Relaxed crystal structures

Mn5Ga6 (C2/m), relaxed in r2SCAN:
{"group": "C2/m", "cell": {"a": 13.212, "b": 5.565, "c": 4.523, "beta": 95.93}, "sites": [["Mn", "2a", 0, 0, 0], ["Mn", "4i", 0.1647, 0, 0.6654], ["Mn", "4i", 0.334, 0, 0.3278], ["Ga", "4h", 0, 0.2606, 0.5], ["Ga", "8j", 0.1645, 0.2548, 0.1649]]}

Mn5Ga6 (C2/m), no spin, relaxed in r2SCAN:
{"group": "C2/m", "cell": {"a": 12.372, "b": 5.813, "c": 4.103, "beta": 104.38}, "sites": [["Mn", "2a", 0, 0, 0], ["Mn", "4i", 0.1756, 0, 0.6256], ["Mn", "4i", 0.3045, 0, 0.3682], ["Ga", "4h", 0, 0.2661, 0.5], ["Ga", "8j", 0.1508, 0.2664, 0.1052]]}

Mn5Ga (Cmmm), relaxed in r2SCAN:
{"group": "Cmmm", "cell": {"a": 4.068, "b": 10.612, "c": 4.07}, "sites": [["Mn", "2a", 0, 0, 0], ["Mn", "4i", 0, 0.3345, 0], ["Mn", "4j", 0, 0.1685, 0.5], ["Ga", "2c", 0.5, 0, 0.5]]}

Mn3Ga4 (C2/m), relaxed in r2SCAN:
{"group": "C2/m", "cell": {"a": 8.048, "b": 3.969, "c": 7.489, "beta": 114.64}, "sites": [["Mn", "2a", 0, 0, 0], ["Mn", "4i", 0.2845, 0, 0.7534], ["Ga", "4i", 0.0847, 0, 0.3839], ["Ga", "4i", 0.364, 0, 0.1387]]}

Mn9Ga7 (P4mm), relaxed in r2SCAN:
{"group": "P4mm", "cell": {"a": 5.562, "c": 7.302}, "sites": [["Mn", "1a", 0, 0, 0], ["Mn", "4d", 0.2484, 0.2484, 0.2672], ["Mn", "4d", 0.2526, 0.2526, 0.7638], ["Ga", "1a", 0, 0, 0.5185], ["Ga", "1b", 0.5, 0.5, 0.016], ["Ga", "1b", 0.5, 0.5, 0.5156], ["Ga", "2c", 0.5, 0, 0.0177], ["Ga", "2c", 0.5, 0, 0.5181]]}
